Relaxed structures: FrMnO6At

One point defect at a time was put into FrMnO6At: Mn interstitial; Fr interstitial. The perfect cell has 27 atoms. Its lattice was held, and the atoms relaxed.

FrMnO6At (P312), spin-polarized, not the ground state, relaxed in r2SCAN:
{"group": "P312", "cell": {"a": 5.191, "c": 7.025}, "sites": [["At", "1f", "2/3", "1/3", 0.5], ["Fr", "1a", 0, 0, 0], ["Mn", "1d", "1/3", "2/3", 0.5], ["O", "6l", 0.0164, 0.3916, 0.657]]}

FrMnO6At (P312), spin-polarized, not the ground state, relaxed in PBEsol:
{"group": "P312", "cell": {"a": 5.218, "c": 6.877}, "sites": [["At", "1f", "2/3", "1/3", 0.5], ["Fr", "1a", 0, 0, 0], ["Mn", "1d", "1/3", "2/3", 0.5], ["O", "6l", 0.0226, 0.3962, 0.6605]]}

A neutral Mn interstitial in FrMnO6At (P312), 27-atom cell, spin-polarized, not the ground state, relaxed in r2SCAN:
{"group": "R32", "cell": {"a": 8.991, "c": 21.074}, "sites": [["At", "3b", 0, 0, 0.5], ["At", "6c", 0, 0, 0.1605], ["Fr", "9d", 0, 0.3853, 0], ["Mn", "3a", 0, 0, 0], ["Mn", "9e", 0, 0.6651, 0.5], ["O", "18f", 0.0649, 0.8543, 0.1018], ["O", "18f", 0.0722, 0.8588, 0.7837], ["O", "18f", 0.0865, 0.8703, 0.4497]]}

A neutral Mn interstitial in FrMnO6At (P312), 27-atom cell, spin-polarized, not the ground state, relaxed in PBEsol:
{"group": "R32", "cell": {"a": 9.037, "c": 20.631}, "sites": [["At", "3b", 0, 0, 0.5], ["At", "6c", 0, 0, 0.1612], ["Fr", "9d", 0, 0.3758, 0], ["Mn", "3a", 0, 0, 0], ["Mn", "9e", 0, 0.6648, 0.5], ["O", "18f", 0.0646, 0.8549, 0.1012], ["O", "18f", 0.0712, 0.8556, 0.7823], ["O", "18f", 0.0848, 0.8662, 0.4484]]}

A neutral Fr interstitial in FrMnO6At (P312), 27-atom cell, spin-polarized, not the ground state, relaxed in r2SCAN:
{"group": "R32", "cell": {"a": 8.991, "c": 21.074}, "sites": [["At", "3b", 0, 0, 0.5], ["At", "6c", 0, 0, 0.1741], ["Fr", "3a", 0, 0, 0], ["Fr", "9d", 0, 0.4065, 0], ["Mn", "9e", 0, 0.6665, 0.5], ["O", "18f", 0.0712, 0.8618, 0.447], ["O", "18f", 0.0758, 0.8534, 0.7758], ["O", "18f", 0.0843, 0.8699, 0.1191]]}

A neutral Fr interstitial in FrMnO6At (P312), 27-atom cell, spin-polarized, not the ground state, relaxed in PBEsol:
{"group": "R32", "cell": {"a": 9.037, "c": 20.631}, "sites": [["At", "3b", 0, 0, 0.5], ["At", "6c", 0, 0, 0.1752], ["Fr", "3a", 0, 0, 0], ["Fr", "9d", 0, 0.3994, 0], ["Mn", "9e", 0, 0.6665, 0.5], ["O", "18f", 0.0685, 0.8574, 0.4454], ["O", "18f", 0.0756, 0.8505, 0.7745], ["O", "18f", 0.0839, 0.8681, 0.1186]]}
